Relaxed structures from a DFT study of interstitial H near the interface of GeO2 on Ge(001)

They can include metastable forms and reference structures, such as a clean host or a free molecule. Learned potentials proposed many of the starting structures, and made any amorphous part.

A periodic cell (Ge248H13O126, net moment 1 μB), relaxed in HSE06:
387
Lattice="11.3532 11.3532 0 -11.3532 11.3532 0 0.4811 -0.3806 28.5721" pbc="T T T"
H -7.047 9.292 0.054
H 4.286 9.314 0.075
O -6.379 16.227 0.138
O 5.049 16.09 0.154
O -5.551 11.894 0.574
O 5.743 11.902 0.564
O -2.767 8.233 0.837
O -8.208 14.196 0.838
O -2.796 19.597 0.797
O 3.139 14.167 0.862
H -0.225 5.433 1.034
H -0.199 16.78 1.011
Ge 2.001 7.433 1.35
Ge -4.16 12.702 1.333
Ge 7.143 12.704 1.319
Ge 1.997 18.772 1.292
Ge -1.613 20.842 1.297
Ge -1.594 9.474 1.373
Ge -9.387 13.008 1.44
Ge -7.509 9.16 1.488
Ge 3.841 9.172 1.516
Ge 1.952 12.992 1.47
Ge -7.092 15.394 1.522
Ge 4.258 15.357 1.549
Ge -1.175 15.721 1.53
Ge -1.188 4.369 1.564
Ge -3.897 7.111 1.679
Ge -3.911 18.473 1.654
Ge 8.584 11.201 2.644
Ge 0.18 8.392 2.718
Ge -8.303 11.179 2.705
Ge -2.76 11.196 2.684
Ge 3.038 11.174 2.741
Ge 0.177 19.76 2.65
Ge 0.171 2.747 2.758
Ge 2.931 5.636 2.781
Ge -5.454 14.141 2.829
Ge 0.162 14.105 2.763
Ge 2.926 16.992 2.753
Ge -5.625 8.363 2.855
Ge 5.729 8.363 2.865
Ge 5.884 14.119 2.865
Ge -2.618 16.954 3.021
Ge -2.622 5.595 3.059
Ge -9.84 9.886 4.135
Ge -1.286 12.62 4.103
Ge 10.063 12.614 4.081
Ge 1.539 4.189 4.205
Ge -4.179 9.862 4.183
Ge 1.514 9.882 4.182
Ge 7.184 9.867 4.173
Ge -6.866 12.606 4.159
Ge 4.477 12.594 4.191
Ge 1.54 15.55 4.193
Ge -4.106 4.156 4.326
Ge 4.399 6.914 4.288
Ge -1.147 7.035 4.305
Ge -4.097 15.521 4.308
Ge 4.394 18.265 4.267
Ge -1.142 18.404 4.258
Ge -8.33 14.078 5.535
Ge 3.015 14.088 5.542
Ge -2.637 2.689 5.604
Ge -8.392 8.433 5.564
Ge 2.966 8.427 5.598
Ge -2.686 8.463 5.584
Ge 0.109 11.268 5.612
Ge -2.64 14.054 5.605
Ge -2.672 19.817 5.567
Ge 0.111 22.612 5.585
Ge 0.204 5.577 5.708
Ge -5.503 11.261 5.669
Ge 5.86 11.252 5.678
Ge -5.53 16.904 5.712
Ge 5.808 16.906 5.708
Ge 0.203 16.95 5.68
Ge -1.247 4.132 7.041
Ge -4.086 7.025 7.012
Ge -6.956 9.822 7.012
Ge 4.412 9.821 7.03
Ge -1.291 9.854 7.048
Ge -9.779 12.684 6.961
Ge 1.574 12.699 6.974
Ge -1.24 15.505 7.027
Ge -4.067 18.381 7.006
Ge -1.279 21.205 7.036
Ge 1.615 7.005 7.083
Ge -4.061 12.669 7.053
Ge 7.298 12.668 7.06
Ge -6.948 15.456 7.058
Ge 4.396 15.467 7.062
Ge 1.617 18.372 7.058
Ge 0.196 2.728 8.441
Ge -2.678 5.59 8.412
Ge -5.51 8.424 8.439
Ge 0.148 8.421 8.446
Ge 5.869 8.424 8.441
Ge -8.37 11.265 8.397
Ge 2.991 11.279 8.398
Ge 0.195 14.105 8.442
Ge -2.663 16.947 8.415
Ge 0.164 19.777 8.439
Ge 3.027 5.564 8.482
Ge -2.671 11.266 8.498
Ge 8.699 11.262 8.492
Ge -5.494 14.072 8.46
Ge 5.859 14.085 8.456
Ge 3.016 16.937 8.474
Ge -4.084 4.192 9.839
Ge -9.755 9.845 9.835
Ge 1.597 9.85 9.816
Ge -6.943 12.652 9.838
Ge 4.413 12.675 9.837
Ge -4.071 15.532 9.83
Ge -1.209 1.324 9.883
Ge 1.596 4.138 9.882
Ge -6.9 7 9.876
Ge -1.271 6.988 9.855
Ge 4.479 6.989 9.86
Ge -4.111 9.837 9.884
Ge 7.267 9.843 9.888
Ge -1.215 12.692 9.868
Ge 1.595 15.52 9.885
Ge -1.247 18.349 9.851
Ge -2.631 2.804 11.236
Ge 3.051 8.453 11.217
Ge -2.632 14.147 11.246
Ge 0.213 -0.115 11.287
Ge 3.039 2.718 11.293
Ge -5.498 5.572 11.295
Ge 0.16 5.571 11.26
Ge 5.881 5.56 11.28
Ge -2.682 8.411 11.287
Ge 8.713 8.423 11.285
Ge -8.321 8.451 11.266
Ge -5.558 11.247 11.286
Ge 0.21 11.253 11.256
Ge 5.815 11.274 11.265
Ge 3.045 14.108 11.291
Ge 0.159 16.935 11.284
Ge 1.636 7.008 12.575
Ge -4.108 12.733 12.575
Ge 7.239 12.771 12.576
Ge 1.605 18.374 12.637
Ge 1.649 1.268 12.715
Ge 4.464 4.144 12.702
Ge -1.229 4.171 12.728
Ge -4.113 6.997 12.715
Ge 7.3 6.982 12.676
Ge -1.207 9.83 12.65
Ge 10.151 9.835 12.707
Ge 4.416 9.861 12.711
Ge 1.644 12.651 12.675
Ge -1.231 15.521 12.74
Ge 4.454 15.522 12.746
Ge -6.95 9.847 12.774
Ge -2.694 11.313 13.919
Ge 8.664 11.375 13.924
Ge 3.021 5.618 14.027
Ge 0.286 8.414 14.021
Ge 0.249 2.708 14.08
Ge -2.662 5.623 14.123
Ge 5.868 8.412 14.05
Ge 0.236 14.045 14.083
Ge -5.46 14.069 14.117
Ge -2.657 16.963 14.15
Ge 2.979 16.97 14.088
Ge 0.249 19.746 14.13
Ge -5.547 8.39 14.17
Ge 3.036 11.292 14.188
Ge 5.912 14.106 14.156
Ge -8.343 11.251 14.274
Ge 7.317 9.906 15.306
Ge -1.25 1.313 15.426
Ge -1.128 7.012 15.431
Ge -4.003 9.862 15.367
Ge -1.25 12.605 15.402
Ge 1.666 4.164 15.451
Ge 4.378 7.064 15.469
Ge -4.07 15.515 15.546
Ge 1.63 15.49 15.489
Ge -4.04 4.213 15.59
Ge 1.615 9.81 15.575
Ge -6.796 12.633 15.622
Ge 4.551 12.635 15.606
Ge -1.171 18.335 15.556
Ge 4.277 18.393 15.619
Ge 1.559 21.15 15.715
Ge -2.107 8.924 16.569
Ge 9.16 8.965 16.557
Ge -0.361 10.755 16.707
Ge 10.898 10.781 16.742
Ge -2.304 3.005 16.847
Ge 0.065 5.388 16.8
Ge 5.655 5.484 16.815
Ge -2.387 14.246 16.796
Ge 3.374 3.064 16.859
Ge -5.328 11.14 16.922
Ge 6.009 11.145 16.91
Ge 3.359 14.389 16.871
Ge -0.001 16.634 16.891
Ge 5.649 16.834 16.888
Ge 2.982 8.367 17.013
O -1.245 15.462 17.331
Ge 2.931 19.76 17.271
O -1.15 4.227 17.365
O 4.48 4.319 17.478
O 4.52 15.593 17.474
H -4.454 11.985 17.848
H 6.91 12.005 17.804
H 0.726 5.939 18.048
O 6.421 6.415 18.117
O -5.014 6.429 18.219
O -2.779 8.504 18.153
O 8.395 8.83 18.159
H 0.602 17.007 18.225
O 2.647 2.375 18.315
Ge 4.612 9.689 18.32
O -2.88 13.524 18.342
O 2.619 13.751 18.342
Ge -6.674 9.717 18.391
O -0.226 11.418 18.359
O 10.872 11.433 18.398
O 8.594 13.646 18.402
O 2.034 18.827 18.556
O 3.856 10.995 19.246
O -7.449 11.037 19.27
O -0.728 18.857 19.343
O 1.098 9.232 19.445
O 5.467 8.717 19.538
O -4.68 15.226 19.53
O 2.192 6.735 19.647
O -5.864 8.74 19.632
O 6.732 15.283 19.575
O -0.718 7.159 19.747
Ge 6.31 7.204 19.671
Ge -2.107 8.229 19.73
Ge -2.214 19.748 19.666
Ge -5.032 7.216 19.779
Ge -0.049 10.508 19.826
Ge -3.159 14.376 19.831
Ge 0.913 19.303 19.821
Ge 8.262 14.475 19.89
O 1.062 21.034 19.916
Ge 2.555 2.877 19.973
Ge 11.035 10.751 19.984
Ge 2.635 14.284 19.997
O 0.971 3.548 20.183
H 2.45 5.959 20.158
O -1.779 15.354 20.249
O 3.804 15.554 20.228
O 3.715 4.161 20.282
Ge 0.884 7.697 20.26
O 1.066 14.967 20.305
O -1.808 4.194 20.39
O 7.891 7.452 20.413
O -1.551 9.767 20.363
O -3.464 7.495 20.519
O 9.634 9.837 20.525
Ge -5.943 15.749 20.641
Ge 5.458 15.757 20.698
O 5.528 6.121 20.814
O -5.759 6.122 20.949
Ge -7.428 11.544 20.921
Ge 3.989 11.54 20.885
O 0.054 0.716 21.017
O 0.617 11.55 21.02
O -8.536 12.88 21.034
O 3.001 12.961 21.061
O -3.412 13.275 21.152
O 8.037 13.308 21.163
Ge -0.326 3.952 21.276
O 5.637 11.985 21.273
O -5.821 12.056 21.346
Ge -0.384 15.056 21.259
O 1.196 18.662 21.417
O 0.187 5.46 21.94
O -7.854 10.201 21.929
O 3.506 10.219 21.905
O 0.949 8.02 21.974
Ge 6.547 13.236 22.072
Ge -4.872 13.295 22.104
O 5.799 14.818 22.128
O -5.58 14.895 22.121
O -0.649 13.688 22.286
O -0.33 16.416 22.311
O -0.572 2.845 22.59
O -5.709 8.339 22.632
O 5.61 8.346 22.593
Ge 0.112 12.151 22.569
Ge -0.156 1.156 22.684
Ge 0.381 17.911 22.773
Ge 0.368 6.778 23.053
Ge -6.936 9.472 23.21
Ge 4.399 9.482 23.198
O -1.018 11.031 23.234
O 9.967 11.496 23.325
O -1.006 18.753 23.485
O 3.373 2.83 23.623
O 1.247 0.986 23.707
O -1.147 7.356 23.693
O 1.452 12.303 23.666
O -4.482 12.945 23.747
O 6.941 12.875 23.715
O 3.374 14.331 23.69
O -3.741 17.708 23.727
O -3.789 6.241 23.829
Ge -5.321 7.1 23.829
Ge 6.043 7.137 23.802
H 3.87 3.564 23.994
O 4.585 6.14 24.042
O 4.576 17.46 24.02
O 1.629 17.627 23.962
O -8.145 8.621 24.134
O 5.043 10.81 24.123
H 3.873 15.032 24.118
O 1.608 6.348 24.199
O 3.226 8.648 24.183
O -6.299 10.785 24.161
O -3.406 10.417 24.466
Ge 2.095 2.207 24.618
Ge -4.779 11.473 24.622
Ge 6.55 11.467 24.647
Ge 2.089 13.618 24.61
Ge -2.188 18.024 24.578
Ge 3.116 18.298 24.592
Ge -2.276 6.529 24.741
Ge 3.166 6.989 24.706
O 7.915 10.379 24.672
Ge -1.776 11.012 24.808
O 0.825 14.798 24.827
O 1.018 3.518 24.989
Ge 9.512 11.082 24.961
O -1.351 5.101 25.144
O -5.346 8.182 25.213
O 5.992 8.222 25.18
O -1.403 16.584 25.175
O 10.536 9.787 25.509
H -1.751 12.356 25.511
O -1.08 9.722 25.745
H 9.492 12.267 25.904
O -2.65 19.024 25.95
O -8.541 12.801 26.009
Ge -0.174 15.628 25.971
Ge -0.11 4.264 26.061
O 2.757 12.953 26.079
O -2.727 7.446 26.156
O -4.877 11.981 26.289
O 6.364 12.033 26.289
O 3.034 18.091 26.322
O 3.119 6.773 26.438
O 1.553 10.339 26.405
Ge 7.077 8.024 26.514
O -9.637 10.121 26.54
Ge -4.348 7.945 26.604
O -1.013 14.341 26.814
O -0.946 2.97 26.893
Ge 0.132 9.485 26.945
Ge 0.157 20.777 26.887
O 0.496 7.789 26.971
O 0.4 19.06 26.969
Ge -8.691 11.461 27.091
Ge 2.609 11.543 27.075
O 0.824 5.147 27.249
O 0.851 16.42 27.154
O 6.428 6.597 27.261
O -5.086 6.588 27.396
O 4.139 10.758 27.41
Ge 1.683 17.952 27.444
Ge 1.718 6.65 27.511
O -4.464 9.423 27.511
O 6.855 9.458 27.482
O -7.135 10.762 27.453
Ge 5.876 10.932 27.539
Ge -5.402 10.917 27.552
O -3.22 4.38 27.667
O -3.279 15.66 27.702
Ge -2.018 14.559 28.235
Ge -2.026 3.225 28.259
O 10.758 9.922 28.387
Ge -4.42 16.768 28.444
Ge -4.419 5.383 28.481
O -0.48 9.927 28.521
O -9.554 11.992 28.509
O 1.78 11.98 28.543
O -2.736 12.986 28.569
O 8.541 13.03 28.554

A periodic cell (Ge248H13O126, charge -1), relaxed in HSE06:
387
Lattice="11.3532 11.3532 0 -11.3532 11.3532 0 0.4811 -0.3806 28.5721" pbc="T T T"
H -7.054 9.294 0.053
H 4.29 9.316 0.076
O -6.371 16.223 0.138
O 5.057 16.072 0.158
O -5.554 11.905 0.57
O 5.746 11.9 0.552
O -2.768 8.233 0.84
O -8.205 14.2 0.837
O -2.793 19.601 0.798
O 3.137 14.164 0.864
H -0.23 5.436 1.032
H -0.194 16.779 1.013
Ge -4.159 12.706 1.33
Ge 7.14 12.703 1.318
Ge 1.996 18.774 1.294
Ge -1.613 20.846 1.302
Ge 2.006 7.432 1.351
Ge -1.595 9.475 1.374
Ge -9.387 13.014 1.438
Ge -7.511 9.162 1.488
Ge 3.845 9.173 1.516
Ge 1.951 12.988 1.472
Ge -7.088 15.396 1.524
Ge -1.172 15.721 1.53
Ge -1.189 4.372 1.569
Ge 4.257 15.352 1.554
Ge -3.896 7.111 1.685
Ge -3.908 18.476 1.657
Ge 8.583 11.204 2.647
Ge 0.182 8.393 2.717
Ge -8.303 11.183 2.701
Ge -2.76 11.199 2.683
Ge 3.04 11.173 2.744
Ge 0.178 19.763 2.654
Ge 0.174 2.752 2.76
Ge 2.935 5.638 2.784
Ge -5.451 14.143 2.831
Ge 0.163 14.105 2.765
Ge 2.927 16.993 2.753
Ge -5.625 8.366 2.855
Ge 5.732 8.365 2.867
Ge 5.883 14.115 2.87
Ge -2.614 16.956 3.021
Ge -2.621 5.597 3.066
Ge -9.837 9.89 4.136
Ge -1.285 12.621 4.104
Ge 10.065 12.618 4.083
Ge 1.542 4.192 4.207
Ge -4.178 9.865 4.183
Ge 1.516 9.881 4.184
Ge 7.187 9.869 4.177
Ge -6.865 12.608 4.158
Ge 4.478 12.593 4.197
Ge 1.543 15.551 4.195
Ge -4.105 4.155 4.328
Ge 4.402 6.916 4.29
Ge -1.144 7.038 4.308
Ge -4.093 15.523 4.31
Ge 4.396 18.267 4.267
Ge -1.14 18.405 4.261
Ge -8.326 14.081 5.537
Ge 3.018 14.09 5.545
Ge -2.633 2.692 5.606
Ge -8.388 8.437 5.563
Ge 2.97 8.428 5.601
Ge -2.683 8.467 5.585
Ge -11.238 11.263 5.586
Ge 0.111 11.27 5.613
Ge -2.637 14.056 5.607
Ge -2.669 19.819 5.569
Ge 0.209 5.58 5.71
Ge -5.501 11.263 5.669
Ge 5.863 11.252 5.683
Ge -5.526 16.906 5.714
Ge 5.812 16.909 5.708
Ge 0.208 16.952 5.682
Ge -1.242 4.135 7.043
Ge -4.081 7.028 7.013
Ge -6.951 9.825 7.014
Ge 4.415 9.822 7.034
Ge -9.775 12.688 6.963
Ge 1.577 12.7 6.976
Ge -1.236 15.506 7.028
Ge -4.063 18.384 7.009
Ge -1.274 21.209 7.037
Ge 1.62 7.008 7.087
Ge -1.287 9.856 7.05
Ge -4.058 12.671 7.054
Ge 7.303 12.671 7.062
Ge -6.945 15.459 7.06
Ge 4.401 15.47 7.063
Ge 1.624 18.378 7.057
Ge 0.202 2.732 8.444
Ge -2.671 5.595 8.414
Ge -5.503 8.428 8.44
Ge 0.154 8.425 8.45
Ge 5.872 8.425 8.445
Ge -8.363 11.269 8.398
Ge 2.995 11.28 8.4
Ge 0.199 14.107 8.443
Ge -2.659 16.949 8.415
Ge 0.17 19.782 8.439
Ge 3.033 5.568 8.486
Ge -2.666 11.269 8.499
Ge 8.703 11.265 8.494
Ge -5.49 14.075 8.462
Ge 5.865 14.088 8.457
Ge 3.022 16.943 8.473
Ge -4.077 4.197 9.84
Ge -9.75 9.852 9.836
Ge 1.604 9.851 9.821
Ge -6.938 12.656 9.841
Ge 4.419 12.678 9.837
Ge -4.067 15.536 9.831
Ge -1.242 18.354 9.848
Ge -1.204 1.329 9.885
Ge 1.601 4.142 9.887
Ge -6.891 7.003 9.878
Ge -1.262 6.99 9.859
Ge 4.483 6.992 9.867
Ge -4.102 9.838 9.888
Ge 7.27 9.848 9.889
Ge -1.209 12.692 9.871
Ge 1.602 15.525 9.881
Ge -2.625 2.81 11.238
Ge 3.058 8.457 11.228
Ge -2.628 14.15 11.245
Ge 0.219 -0.109 11.291
Ge 3.049 2.726 11.298
Ge -5.488 5.575 11.3
Ge 0.174 5.581 11.269
Ge 5.887 5.562 11.283
Ge -2.669 8.416 11.293
Ge 8.716 8.422 11.281
Ge -8.314 8.455 11.265
Ge -5.549 11.25 11.286
Ge 0.217 11.256 11.26
Ge 5.815 11.273 11.267
Ge 3.048 14.112 11.286
Ge 0.163 16.937 11.278
Ge 1.648 7.012 12.593
Ge -4.101 12.734 12.578
Ge 7.242 12.777 12.571
Ge 1.609 18.376 12.631
Ge 1.655 1.279 12.718
Ge -1.22 4.178 12.729
Ge 4.467 4.154 12.711
Ge -4.097 6.999 12.721
Ge 7.299 6.992 12.676
Ge -1.187 9.824 12.662
Ge 10.15 9.84 12.702
Ge 4.426 9.865 12.722
Ge 1.658 12.651 12.672
Ge -1.225 15.524 12.736
Ge 4.461 15.521 12.742
Ge -6.942 9.85 12.774
Ge -2.677 11.317 13.916
Ge 8.662 11.375 13.919
Ge 0.325 8.438 14.048
Ge 0.264 2.728 14.089
Ge -2.639 5.633 14.135
Ge 3.063 5.652 14.051
Ge 5.866 8.398 14.063
Ge 0.241 14.044 14.071
Ge -5.452 14.074 14.117
Ge -2.657 16.962 14.14
Ge 2.983 16.971 14.081
Ge 0.249 19.747 14.12
Ge -5.535 8.395 14.171
Ge 3.024 11.287 14.193
Ge 5.91 14.101 14.157
Ge -8.335 11.257 14.272
Ge 7.298 9.927 15.301
Ge -1.244 1.316 15.407
Ge -1.096 7.02 15.444
Ge -3.983 9.864 15.364
Ge -1.226 12.597 15.402
Ge 1.681 4.197 15.455
Ge 4.335 7.159 15.525
Ge -4.075 15.529 15.548
Ge 1.635 15.488 15.479
Ge -1.174 18.338 15.546
Ge -4.036 4.213 15.577
Ge 1.724 9.755 15.623
Ge -6.794 12.64 15.625
Ge 4.562 12.614 15.6
Ge 4.281 18.393 15.613
Ge 1.558 21.154 15.702
Ge 9.149 8.974 16.533
Ge -2.075 8.939 16.564
Ge -0.289 10.742 16.677
Ge 10.894 10.782 16.724
Ge -2.309 2.993 16.831
Ge 0.074 5.388 16.834
Ge 5.636 5.519 16.791
Ge -2.379 14.246 16.776
Ge 3.374 3.079 16.859
Ge -5.321 11.137 16.913
Ge 5.94 11.072 16.941
Ge 3.366 14.377 16.853
Ge 0.001 16.636 16.877
Ge 5.651 16.827 16.878
Ge 2.72 8.093 17.186
O -1.154 4.21 17.346
O -1.239 15.462 17.322
Ge 2.926 19.762 17.259
O 4.497 4.316 17.468
O 4.519 15.591 17.464
H 6.841 11.937 17.833
H -4.458 11.978 17.854
H 0.695 5.888 18.12
O 6.456 6.359 18.128
O -2.777 8.518 18.14
O 8.395 8.83 18.138
O -5.013 6.421 18.213
Ge 4.463 9.571 18.244
H 0.604 17.014 18.211
O 2.631 2.393 18.314
O -0.209 11.406 18.34
O -2.859 13.506 18.321
O 2.599 13.759 18.322
Ge -6.674 9.712 18.375
O 10.882 11.441 18.379
O 8.591 13.629 18.387
O 2.028 18.839 18.554
O 3.825 10.951 19.2
O -7.444 11.035 19.258
O -0.735 18.864 19.348
O 5.429 8.685 19.483
O 1.103 9.249 19.525
O -4.674 15.178 19.523
O -5.889 8.725 19.627
O 6.736 15.273 19.562
Ge 6.297 7.199 19.651
Ge -2.124 8.253 19.725
Ge -2.228 19.757 19.651
O 2.163 6.694 19.838
Ge -5.042 7.209 19.771
O -0.739 7.182 19.772
Ge -0.064 10.527 19.825
Ge -3.147 14.343 19.813
Ge 0.904 19.316 19.816
Ge 8.264 14.457 19.873
O 1.056 21.046 19.919
Ge 2.565 2.872 19.978
Ge 11.026 10.762 19.966
Ge 2.633 14.263 19.984
O 1.001 3.58 20.234
O -1.777 15.329 20.243
O 3.8 15.539 20.214
O 3.747 4.122 20.299
Ge 0.851 7.716 20.324
O 1.072 14.947 20.329
O -1.803 4.173 20.379
H 2.293 5.898 20.364
O 7.874 7.475 20.405
O -1.574 9.795 20.354
O -3.481 7.515 20.514
O 9.624 9.851 20.504
Ge -5.915 15.732 20.64
Ge 5.455 15.74 20.678
O 5.562 6.1 20.82
Ge 3.989 11.499 20.825
O -5.758 6.105 20.941
Ge -7.428 11.533 20.91
O 0.033 0.732 21.001
O 0.562 11.609 21.008
O -8.549 12.857 21.026
O 3.018 12.932 21.029
O -3.397 13.232 21.131
O 8.032 13.291 21.146
O 5.635 11.945 21.241
Ge -0.334 3.954 21.29
Ge -0.387 15.052 21.264
O -5.824 12.043 21.351
O 1.193 18.679 21.416
O -7.853 10.186 21.918
O 3.495 10.207 21.884
O 0.131 5.469 21.977
O 0.866 8.058 22.039
Ge 6.533 13.205 22.038
Ge -4.851 13.274 22.091
O 5.787 14.788 22.103
O -5.541 14.881 22.123
O -0.659 13.721 22.339
O -0.349 16.437 22.285
O -0.586 2.84 22.6
O -5.714 8.321 22.641
O 5.599 8.336 22.581
Ge 0.077 12.165 22.577
Ge -0.165 1.151 22.673
Ge 0.369 17.922 22.761
Ge 0.327 6.784 23.092
Ge -6.942 9.46 23.204
Ge 4.383 9.473 23.175
O -1.054 11.039 23.233
O 9.968 11.478 23.314
O -1.018 18.761 23.48
O 3.36 2.836 23.607
O 1.24 0.982 23.696
O -1.183 7.354 23.746
O 1.415 12.291 23.683
O -4.457 12.912 23.733
O 6.927 12.851 23.685
O 3.367 14.298 23.677
O -3.753 17.698 23.721
Ge -5.34 7.083 23.842
Ge 6.029 7.126 23.788
O -3.815 6.214 23.863
H 3.853 3.574 23.976
O 4.569 6.13 24.035
O 4.553 17.448 24.022
O 1.608 17.63 23.959
O -8.156 8.616 24.129
O 5.027 10.789 24.12
H 3.85 15.023 24.083
O 1.587 6.342 24.215
O 3.212 8.639 24.167
O -6.306 10.771 24.16
O -3.418 10.385 24.493
Ge 2.087 2.205 24.604
Ge -4.784 11.456 24.619
Ge 6.536 11.453 24.628
Ge 2.078 13.607 24.606
Ge -2.198 18.02 24.566
Ge 3.096 18.295 24.589
Ge 3.153 6.985 24.701
O 7.905 10.368 24.66
Ge -2.305 6.509 24.778
Ge -1.789 10.994 24.816
O 0.844 14.817 24.832
Ge 9.499 11.079 24.95
O 1.007 3.51 24.988
O -1.368 5.087 25.172
O -5.373 8.165 25.227
O 5.979 8.206 25.171
O -1.407 16.582 25.162
O 10.52 9.79 25.518
H -1.769 12.331 25.532
O -1.07 9.704 25.736
H 9.472 12.271 25.882
O -2.66 19.017 25.942
O -8.541 12.801 25.993
Ge -0.178 15.633 25.965
Ge -0.11 4.255 26.07
O 2.745 12.945 26.078
O -2.756 7.431 26.189
O -4.892 11.982 26.281
O 6.359 12.027 26.27
O 3.018 18.092 26.32
O 3.117 6.779 26.435
O 1.559 10.319 26.416
Ge 7.067 8.018 26.502
O -9.648 10.133 26.537
Ge -4.378 7.94 26.621
O -1.013 14.343 26.807
O -0.941 2.962 26.908
Ge 0.13 9.474 26.948
Ge 0.149 20.787 26.891
O 0.487 7.777 26.989
O 0.392 19.07 26.977
Ge -8.699 11.472 27.087
Ge 2.606 11.536 27.076
O 0.831 16.431 27.159
O 0.835 5.137 27.25
O 6.422 6.597 27.265
O -5.113 6.589 27.425
O 4.139 10.758 27.41
Ge 1.672 17.957 27.449
Ge 1.722 6.644 27.514
O -4.483 9.427 27.514
O 6.85 9.455 27.468
O -7.147 10.772 27.461
Ge 5.877 10.931 27.528
Ge -5.414 10.925 27.551
O -3.218 4.386 27.669
O -3.272 15.668 27.7
Ge -2.014 14.563 28.232
Ge -2.029 3.227 28.266
O 10.758 9.933 28.395
Ge -4.416 16.77 28.446
Ge -4.421 5.38 28.492
O -0.492 9.928 28.516
O -9.561 12.013 28.502
O 1.779 11.976 28.544
O -2.737 12.991 28.564
O 8.535 13.034 28.554
